Relaxed structures from a DFT study of Mn at the Σ9 (221)[1-10] symmetric tilt grain boundary in fcc Cu

They can include metastable forms and reference structures, such as a clean host or a free molecule. Learned potentials proposed many of the starting structures, and made any amorphous part.

A bicrystal and its third vector (Cu159Mn, net moment 4.4 μB), relaxed in r2SCAN:
160
Lattice="5.0567 7.5851 -0.0102 -5.0567 7.5851 -0.0099 -0.0007 -0.0322 24.3621" pbc="T T T"
Cu 0.014 0.868 0.545
Cu -2.515 8.452 0.546
Cu 0.014 8.454 0.545
Cu 2.542 8.454 0.545
Cu 1.277 10.502 1.049
Cu -1.25 2.917 1.059
Cu 1.278 2.916 1.051
Cu -1.251 10.501 1.051
Cu -2.515 5.088 1.568
Cu 0.014 5.087 1.559
Cu 2.542 5.086 1.57
Cu 0.014 12.672 1.559
Cu -3.779 7.143 2.23
Cu -1.25 7.143 2.23
Cu 1.279 7.142 2.217
Cu 3.806 7.142 2.226
Cu 0.014 1.674 2.86
Cu -2.514 9.26 2.861
Cu 0.014 9.259 2.86
Cu 2.542 9.26 2.859
Cu -1.25 3.807 3.395
Cu 1.279 3.806 3.387
Cu -1.25 11.391 3.387
Cu 1.278 11.392 3.385
Cu -2.514 5.901 3.995
Cu 0.016 5.9 3.987
Cu 2.543 5.898 3.997
Cu 0.013 13.485 3.987
Cu -3.779 7.992 4.612
Cu -1.249 7.992 4.622
Cu 1.279 7.991 4.618
Cu 3.806 7.991 4.618
Cu 0.015 2.531 5.192
Cu -2.514 10.115 5.196
Cu 0.014 10.116 5.192
Cu 2.543 10.118 5.19
Cu -1.249 4.643 5.778
Cu 1.281 4.638 5.773
Cu -1.251 12.223 5.773
Cu 1.279 12.228 5.768
Cu -2.513 6.732 6.404
Cu 0.016 6.73 6.395
Cu 2.543 6.728 6.404
Cu 0.014 14.315 6.395
Cu -3.777 8.833 6.982
Cu -1.249 8.833 6.992
Cu 1.28 8.832 6.98
Cu 3.807 8.832 6.98
Cu 0.015 3.374 7.546
Cu 0.016 10.959 7.546
Cu 2.544 10.964 7.545
Cu -2.513 10.952 7.558
Cu -1.25 5.478 8.178
Cu 1.28 5.471 8.173
Cu -1.249 13.057 8.173
Cu 1.281 13.063 8.168
Cu -5.042 7.563 8.805
Cu -2.513 7.569 8.822
Cu 0.017 7.563 8.795
Cu 2.544 7.558 8.798
Cu -1.253 2.105 9.319
Cu 1.279 2.095 9.34
Cu -1.247 9.68 9.34
Cu 1.285 9.69 9.308
Cu -2.512 4.233 9.942
Cu 0.007 4.226 9.919
Cu 2.544 4.221 9.944
Cu 0.025 11.811 9.919
Cu -3.782 6.277 10.607
Cu -1.243 6.277 10.607
Cu 1.282 6.268 10.609
Cu 3.806 6.268 10.618
Cu 2.545 8.436 11.133
Cu -0.024 0.867 11.15
Cu 0.057 8.452 11.15
Mn -2.512 8.464 11.38
Cu -1.265 2.923 11.624
Cu 1.238 2.996 11.627
Cu 1.298 10.508 11.613
Cu -1.206 10.581 11.627
Cu -0.006 6.645 12.708
Cu 2.543 6.673 12.73
Cu 0.035 14.23 12.708
Cu -2.514 6.483 12.755
Cu -1.216 4.552 13.311
Cu 1.288 4.639 13.291
Cu 1.244 12.136 13.301
Cu -1.26 12.224 13.291
Cu 0.026 2.404 13.721
Cu -2.513 10.043 13.724
Cu 0.004 9.989 13.721
Cu 2.543 9.985 13.729
Cu -3.756 7.946 14.357
Cu -1.272 7.946 14.366
Cu 1.268 7.946 14.403
Cu 3.817 7.946 14.403
Cu -2.514 5.817 15.089
Cu 0.006 5.851 15.062
Cu 2.543 5.859 15.08
Cu 0.022 13.436 15.062
Cu -1.248 3.683 15.603
Cu 1.276 3.707 15.583
Cu -1.247 11.292 15.583
Cu 1.276 11.268 15.593
Cu 0.023 1.601 16.164
Cu -2.514 9.197 16.159
Cu 0.005 9.186 16.164
Cu 2.542 9.182 16.173
Cu -3.775 7.111 16.82
Cu -1.254 7.111 16.82
Cu 1.274 7.108 16.82
Cu 3.81 7.108 16.83
Cu -2.515 4.972 17.404
Cu 0.011 4.978 17.387
Cu 2.542 4.978 17.397
Cu 0.017 12.563 17.387
Cu -1.25 2.86 17.975
Cu 1.278 2.866 17.959
Cu 1.277 10.445 17.964
Cu -1.25 10.451 17.959
Cu 0.015 0.783 18.59
Cu -2.515 8.37 18.586
Cu 0.012 8.368 18.59
Cu 2.542 8.365 18.594
Cu -3.778 6.262 19.183
Cu -1.252 6.262 19.183
Cu 1.276 6.259 19.175
Cu 3.807 6.259 19.185
Cu 0.013 4.13 19.742
Cu 0.014 11.715 19.742
Cu -2.515 4.129 19.755
Cu 2.541 4.13 19.751
Cu -1.251 2.04 20.386
Cu 1.277 2.04 20.373
Cu -1.251 9.626 20.373
Cu 1.277 9.625 20.376
Cu -2.516 7.535 20.977
Cu 0.013 7.534 20.978
Cu 2.541 7.533 20.98
Cu 0.013 15.119 20.958
Cu -1.251 5.401 21.512
Cu 1.277 5.4 21.503
Cu -1.251 12.985 21.503
Cu 1.277 12.986 21.502
Cu 0.013 3.284 22.145
Cu -2.516 10.869 22.144
Cu 0.013 10.869 22.145
Cu 2.541 10.869 22.146
Cu -3.78 8.814 22.793
Cu -1.252 8.814 22.803
Cu 1.276 8.814 22.804
Cu 3.805 8.814 22.804
Cu -2.516 6.644 23.322
Cu 0.012 6.644 23.314
Cu 2.541 6.643 23.325
Cu 0.013 14.229 23.314
Cu -1.251 4.596 23.827
Cu 1.277 4.595 23.818
Cu -1.252 12.18 23.818
Cu 1.277 12.181 23.817
